Relaxed crystal structures

CeNbO4 (I41/amd), relaxed in r2SCAN:
{"group": "I4_1/amd", "origin": 2, "cell": {"a": 7.515, "c": 6.849}, "sites": [["Ce", "4a", 0, 0.75, 0.125], ["Nb", "4b", 0, 0.25, 0.375], ["O", "16h", 0, 0.4357, 0.1983]]}

CsCe6O12 (P-3m1), relaxed in r2SCAN:
{"group": "P-3m1", "cell": {"a": 3.814, "c": 22.554}, "sites": [["Cs", "1a", 0, 0, 0], ["Ce", "2d", "2/3", "1/3", 0.1498], ["Ce", "2c", 0, 0, 0.2894], ["Ce", "2d", "1/3", "2/3", 0.4298], ["O", "2d", "1/3", "2/3", 0.0991], ["O", "2c", 0, 0, 0.1815], ["O", "2d", "2/3", "1/3", 0.2524], ["O", "2d", "1/3", "2/3", 0.324], ["O", "2c", 0, 0, 0.3943], ["O", "2d", "2/3", "1/3", 0.465]]}

Ce6InO12 (P-3m1), relaxed in r2SCAN:
{"group": "P-3m1", "cell": {"a": 3.806, "c": 21.968}, "sites": [["In", "1a", 0, 0, 0], ["Ce", "2d", "2/3", "1/3", 0.1395], ["Ce", "2c", 0, 0, 0.2832], ["Ce", "2d", "1/3", "2/3", 0.4277], ["O", "2d", "1/3", "2/3", 0.0893], ["O", "2c", 0, 0, 0.1722], ["O", "2d", "2/3", "1/3", 0.2451], ["O", "2d", "1/3", "2/3", 0.3189], ["O", "2c", 0, 0, 0.3911], ["O", "2d", "2/3", "1/3", 0.464]]}

Ce6UO15 (P3m1), relaxed in r2SCAN:
{"group": "P3m1", "cell": {"a": 3.848, "c": 23.187}, "sites": [["Ce", "1a", 0, 0, 0.034], ["Ce", "1b", "1/3", "2/3", 0.1685], ["Ce", "1c", "2/3", "1/3", 0.304], ["Ce", "1a", 0, 0, 0.4394], ["Ce", "1b", "1/3", "2/3", 0.5749], ["Ce", "1c", "2/3", "1/3", 0.7106], ["U", "1a", 0, 0, 0.8437], ["O", "1c", "2/3", "1/3", 0.0082], ["O", "1b", "1/3", "2/3", 0.072], ["O", "1a", 0, 0, 0.138], ["O", "1c", "2/3", "1/3", 0.2064], ["O", "1b", "1/3", "2/3", 0.2742], ["O", "1a", 0, 0, 0.3419], ["O", "1c", "2/3", "1/3", 0.4096], ["O", "1b", "1/3", "2/3", 0.4774], ["O", "1a", 0, 0, 0.545], ["O", "1c", "2/3", "1/3", 0.6127], ["O", "1b", "1/3", "2/3", 0.681], ["O", "1a", 0, 0, 0.7501], ["O", "1c", "2/3", "1/3", 0.8109], ["O", "1b", "1/3", "2/3", 0.857], ["O", "1a", 0, 0, 0.9223]]}

CsCe12O24 (P2/m), relaxed in r2SCAN:
{"group": "P2/m", "cell": {"a": 6.559, "b": 3.8, "c": 22.744, "beta": 90.52}, "sites": [["Cs", "1a", 0, 0, 0], ["Ce", "2m", 0.6566, 0, 0.1492], ["Ce", "2n", 0.1576, 0.5, 0.1515], ["Ce", "2m", -0.0066, 0, 0.2898], ["Ce", "2n", 0.4951, 0.5, 0.2896], ["Ce", "2m", 0.3315, 0, 0.4298], ["Ce", "2n", 0.8313, 0.5, 0.43], ["O", "2m", 0.3104, 0, 0.1094], ["O", "2n", 0.8383, 0.5, 0.1054], ["O", "2m", -0.0112, 0, 0.1852], ["O", "2n", 0.4942, 0.5, 0.1827], ["O", "2m", 0.6579, 0, 0.2533], ["O", "2n", 0.1617, 0.5, 0.2531], ["O", "2m", 0.3277, 0, 0.3247], ["O", "2n", 0.8295, 0.5, 0.3243], ["O", "2m", -0.0036, 0, 0.3945], ["O", "2n", 0.4977, 0.5, 0.3943], ["O", "2m", 0.6657, 0, 0.4652], ["O", "2n", 0.1659, 0.5, 0.465]]}

CsCe24O48 (C2/m), relaxed in r2SCAN:
{"group": "C2/m", "cell": {"a": 6.584, "b": 11.405, "c": 29.242, "beta": 94.3}, "sites": [["Cs", "2a", 0, 0, 0], ["Ce", "4i", 0.7073, 0, 0.1189], ["Ce", "8j", 0.706, 0.3338, 0.1189], ["Ce", "4i", 0.0759, 0, 0.2273], ["Ce", "8j", 0.0758, 0.3333, 0.2272], ["Ce", "4i", 0.4455, 0, 0.3364], ["Ce", "8j", 0.4455, 0.3333, 0.3364], ["Ce", "4i", 0.8152, 0, 0.4455], ["Ce", "8j", 0.8152, 0.3333, 0.4454], ["O", "4i", 0.3513, 0, 0.0875], ["O", "8j", 0.3684, 0.339, 0.0875], ["O", "4i", 0.049, 0, 0.1465], ["O", "8j", 0.0483, 0.3333, 0.1446], ["O", "4i", 0.7314, 0, 0.1988], ["O", "8j", 0.7338, 0.3325, 0.1988], ["O", "4i", 0.4177, 0, 0.2543], ["O", "8j", 0.4184, 0.3336, 0.2543], ["O", "4i", 0.103, 0, 0.3089], ["O", "8j", 0.103, 0.3333, 0.3087], ["O", "4i", 0.7877, 0, 0.3636], ["O", "8j", 0.788, 0.3332, 0.3636], ["O", "4i", 0.4726, 0, 0.418], ["O", "8j", 0.4727, 0.3334, 0.418], ["O", "4i", 0.1576, 0, 0.4729], ["O", "8j", 0.1576, 0.3333, 0.4728]]}

CsCe12O24 (P2/m), relaxed in r2SCAN+U:
{"group": "P2/m", "cell": {"a": 6.566, "b": 3.802, "c": 22.76, "beta": 90.54}, "sites": [["Cs", "1a", 0, 0, 0], ["Ce", "2m", 0.6563, 0, 0.1493], ["Ce", "2n", 0.1567, 0.5, 0.1518], ["Ce", "2m", -0.0068, 0, 0.29], ["Ce", "2n", 0.4947, 0.5, 0.2896], ["Ce", "2m", 0.3315, 0, 0.4298], ["Ce", "2n", 0.8312, 0.5, 0.4301], ["O", "2m", 0.307, 0, 0.1095], ["O", "2n", 0.8412, 0.5, 0.1057], ["O", "2m", -0.0106, 0, 0.1864], ["O", "2n", 0.4925, 0.5, 0.1835], ["O", "2m", 0.6575, 0, 0.2543], ["O", "2n", 0.1614, 0.5, 0.254], ["O", "2m", 0.3275, 0, 0.3251], ["O", "2n", 0.8292, 0.5, 0.3248], ["O", "2m", -0.0038, 0, 0.3948], ["O", "2n", 0.4975, 0.5, 0.3946], ["O", "2m", 0.6656, 0, 0.4652], ["O", "2n", 0.1659, 0.5, 0.4651]]}

CsCe12O24 (P-3m1), relaxed in r2SCAN:
{"group": "P-3m1", "cell": {"a": 3.829, "c": 41.398}, "sites": [["Cs", "1a", 0, 0, 0], ["Ce", "2d", "2/3", "1/3", 0.0814], ["Ce", "2c", 0, 0, 0.1571], ["Ce", "2d", "1/3", "2/3", 0.2333], ["Ce", "2d", "2/3", "1/3", 0.3095], ["Ce", "2c", 0, 0, 0.3857], ["Ce", "2d", "1/3", "2/3", 0.4619], ["O", "2d", "1/3", "2/3", 0.0539], ["O", "2c", 0, 0, 0.0986], ["O", "2d", "2/3", "1/3", 0.1371], ["O", "2d", "1/3", "2/3", 0.1759], ["O", "2c", 0, 0, 0.214], ["O", "2d", "2/3", "1/3", 0.2523], ["O", "2d", "1/3", "2/3", 0.2904], ["O", "2c", 0, 0, 0.3285], ["O", "2d", "2/3", "1/3", 0.3666], ["O", "2d", "1/3", "2/3", 0.4048], ["O", "2c", 0, 0, 0.4428], ["O", "2d", "2/3", "1/3", 0.481]]}

CsCe12O24 (R-3), relaxed in r2SCAN:
{"group": "R-3", "cell": {"a": 14.251, "c": 9.269}, "sites": [["Cs", "3a", 0, 0, 0], ["Ce", "18f", 0.2297, 0.9233, -0.0057], ["Ce", "18f", 0.1388, 0.1897, 0.3383], ["O", "18f", 0.1428, 0.1984, 0.1022], ["O", "18f", 0.8796, 0.8339, 0.3969], ["O", "18f", 0.2381, 0.9225, 0.2494], ["O", "18f", 0.2318, 0.9175, 0.7488]]}
